Relaxed crystal structures

HfZr2N4 (P63/mmc), relaxed in r2SCAN:
{"group": "P6_3/mmc", "cell": {"a": 3.456, "c": 17.542}, "sites": [["Hf", "2c", "1/3", "2/3", 0.25], ["Zr", "4f", "1/3", "2/3", 0.5809], ["N", "2a", 0, 0, 0], ["N", "2d", "1/3", "2/3", 0.75], ["N", "4f", "1/3", "2/3", 0.1253]]}

HfZr2N4 (Pnma), relaxed in r2SCAN:
{"group": "Pnma", "cell": {"a": 10.582, "b": 3.226, "c": 10.394}, "sites": [["Hf", "4c", 0.1228, 0.25, 0.2145], ["Zr", "4c", 0.1005, 0.25, 0.6024], ["Zr", "4c", 0.3621, 0.25, 0.4327], ["N", "4c", 0.0391, 0.25, 0.3966], ["N", "4c", 0.3127, 0.25, 0.2404], ["N", "4c", 0.2358, 0.25, 0.0087], ["N", "4c", 0.9752, 0.25, 0.8677]]}

Zr3N4 (Pnma), relaxed in r2SCAN:
{"group": "Pnma", "cell": {"a": 10.647, "b": 3.228, "c": 10.42}, "sites": [["Zr", "4c", 0.1237, 0.25, 0.2159], ["Zr", "4c", 0.1014, 0.25, 0.6005], ["Zr", "4c", 0.3637, 0.25, 0.4325], ["N", "4c", 0.0367, 0.25, 0.3976], ["N", "4c", 0.3134, 0.25, 0.2395], ["N", "4c", 0.2363, 0.25, 0.0061], ["N", "4c", 0.9758, 0.25, 0.8698]]}

HfZr2N4 (C2/m), relaxed in r2SCAN:
{"group": "C2/m", "cell": {"a": 10.613, "b": 3.226, "c": 5.704, "beta": 106.1}, "sites": [["Hf", "2d", 0, 0.5, 0.5], ["Zr", "4i", 0.2748, 0, 0.7752], ["N", "4i", 0.1182, 0, 0.3916], ["N", "4i", 0.6557, 0, 0.8381]]}

HfZr2N4 (Pnma), relaxed in r2SCAN:
{"group": "Pnma", "cell": {"a": 9.746, "b": 3.23, "c": 11.086}, "sites": [["Zr", "4c", 0.2888, 0.25, 0.1648], ["Zr", "4c", 0.0217, 0.25, 0.8745], ["Hf", "4c", 0.41, 0.25, 0.8967], ["N", "4c", 0.227, 0.25, 0.7882], ["N", "4c", 0.5103, 0.25, 0.2208], ["N", "4c", 0.1015, 0.25, 0.0519], ["N", "4c", 0.6259, 0.25, 0.9716]]}
